Relaxed surfaces of Cu2ZnSiTeSe3 (P1)

Miller indices refer to the conventional cell with roughly a = 5.7 Å, b = 5.7 Å, c = 6.9 Å, alpha = 65.7°, beta = 65.7°, gamma = 90.0°. A slab's termination, or an adsorbate's site, needn't be the most stable one. Unless it was free, the lattice is the bulk crystal's, which may come from another functional.

A (100) slab (6 Cu, 9 Se, 3 Si, 3 Te and 3 Zn atoms), relaxed in r2SCAN with the first 10 atoms held:
24
Lattice="5.6734 0 0 -2.7984 6.2428 0 0 0 28.8191" pbc="T T F"
Te -1.397 5.693 11.552
Cu -0.129 1.393 12.199
Se 1.396 3.196 12.893
Cu 0.014 5.045 13.561
Se 4.109 0.773 14.05
Si 2.807 2.591 14.642
Se -1.536 4.39 15.287
Zn 5.485 0.021 15.941
Te 1.373 1.985 16.62
Cu -0.159 3.929 17.267
Se 1.808 0.772 7.61
Cu 2.93 5.704 8.174
Cu 0.272 2.072 8.807
Se 1.223 4.401 8.936
Si 2.809 0.065 9.557
Se 4.146 1.857 10.25
Zn 2.667 3.757 10.882
Se 1.364 5.732 17.939
Cu 2.74 1.294 18.68
Se 4.022 3.319 19.035
Si 2.758 5.17 19.758
Se 1.26 0.635 20.422
Zn 0.206 2.794 20.461
Te 1.487 4.552 21.77

A (100) slab (12 Cu, 18 Se, 6 Si, 6 Te and 6 Zn atoms), relaxed in r2SCAN with the first 22 atoms held:
48
Lattice="6.8413 0 0 -2.2 10.3541 0 0 0 29.466" pbc="T T F"
Te 1.245 4.123 11.552
Te 3.566 9.3 11.552
Cu 3.645 4.725 12.199
Cu -0.876 9.902 12.199
Se 4.666 2.596 12.893
Se 0.145 7.773 12.893
Cu 0.077 3.101 13.561
Cu 2.398 8.278 13.561
Se 1.345 1.112 14.05
Se 3.665 6.289 14.05
Si 3.537 1.556 14.642
Si -0.983 6.733 14.642
Se 0.113 4.783 15.287
Se 2.434 9.96 15.287
Zn 0.096 0.164 15.941
Zn 2.417 5.341 15.941
Te 3.571 3.113 16.62
Te -0.95 8.29 16.62
Cu 5.97 3.715 17.267
Cu 1.45 8.892 17.267
Se 0.15 1.585 17.961
Se 2.47 6.763 17.961
Se 2.378 3.211 7.727
Se 4.63 8.525 7.701
Cu 1.858 5.343 8.218
Se 5.881 2.143 8.865
Cu 4.298 3.94 8.934
Cu -0.358 9.171 8.911
Se 1.379 7.438 8.95
Si 3.64 7.787 9.506
Si 1.189 2.537 9.556
Se 2.336 0.621 10.296
Se 4.654 5.806 10.295
Zn 4.699 1.188 10.749
Zn 0.142 6.356 10.782
Cu 4.758 7.313 18.64
Cu 2.38 2.162 18.657
Se 3.718 0.15 19.06
Se -0.811 5.301 19.071
Si 5.91 0.623 19.764
Si 1.405 5.652 19.759
Cu 3.156 7.337 20.447
Se 2.382 3.722 20.483
Zn 4.784 3.823 20.475
Zn 0.397 9.008 20.492
Se 4.807 9.034 20.469
Te 5.853 1.959 21.83
Te 1.201 7.04 21.922

A (011) slab (6 Cu, 9 Se, 3 Si, 3 Te and 3 Zn atoms), relaxed in r2SCAN with the first 10 atoms held:
24
Lattice="5.6674 0 0 -2.807 6.239 0 0 0 28.8313" pbc="T T F"
Se 1.289 5.688 11.547
Cu -0.014 1.229 12.207
Te 4.197 3.205 12.924
Cu 0.03 5.161 13.533
Se 1.405 0.748 14.16
Si 2.692 2.564 14.838
Se 1.342 4.361 15.389
Zn 5.497 0.098 15.949
Se 4.067 1.98 16.624
Cu -0.043 3.76 17.284
Te 3.712 0.723 7.472
Cu 2.865 5.718 8.141
Cu -0.311 2.052 8.795
Se -1.277 4.34 9.115
Si -0.039 6.233 9.724
Se 1.391 1.777 10.339
Zn 2.715 3.805 10.911
Te -1.492 5.754 17.977
Cu 2.908 1.379 18.74
Se 1.426 3.249 19.129
Si 2.681 5.087 19.93
Zn -0.525 2.756 20.46
Se 4.145 0.58 20.612
Se -1.742 4.412 21.646

A (010) slab (6 Cu, 9 Se, 3 Si, 3 Te and 3 Zn atoms), relaxed in r2SCAN with the first 10 atoms held:
24
Lattice="5.6674 0 0 -2.7777 6.2867 0 0 0 28.6125" pbc="T T F"
Cu 0.098 6.142 11.405
Se 1.517 4.282 12.169
Zn -0.058 2.453 12.699
Te 1.42 0.442 13.424
Si 2.804 4.805 14.035
Se 4.179 3.018 14.617
Cu 2.92 1.104 15.363
Se 1.454 5.42 15.812
Cu 0.069 3.535 16.444
Se 1.488 1.674 17.207
Se 4.385 0.549 7.229
Te 1.473 2.929 8.147
Zn 0.322 5.193 8.33
Si -0.057 1.136 8.986
Se -1.548 5.594 9.74
Cu 2.812 3.609 10.186
Se 4.262 1.764 10.802
Zn 2.811 6.132 17.693
Te -1.407 4.078 18.466
Si 2.723 2.157 19.112
Se 4.069 0.315 19.634
Cu 0.455 4.328 20.068
Cu 0.016 1.651 20.513
Se 1.849 2.796 21.149

A (101) slab (6 Cu, 9 Se, 3 Si, 3 Te and 3 Zn atoms), relaxed in r2SCAN with the first 10 atoms held:
24
Lattice="5.6734 0 0 -2.7691 6.28 0 0 0 28.784" pbc="T T F"
Cu 0.006 6.21 11.577
Se -1.429 4.349 12.169
Zn -0.054 2.379 12.678
Se 4.301 0.434 13.441
Si 2.942 4.945 13.986
Te 1.508 2.99 14.665
Cu 2.918 0.985 15.328
Se -1.4 5.486 15.819
Cu -0.023 3.615 16.615
Se 4.215 1.755 17.207
Se 1.266 0.692 7.14
Zn -0.446 5.144 8.194
Se 4.293 2.944 8.314
Si 0.088 1.301 8.926
Te 1.584 5.589 9.684
Cu 2.991 3.536 10.214
Se 1.402 1.808 10.82
Zn 2.883 6.111 17.716
Se 1.537 4.116 18.399
Si 2.929 2.359 19.03
Te 1.601 0.325 19.766
Cu -0.184 4.217 19.92
Cu -0.125 1.73 20.689
Se 3.799 3.078 21.053
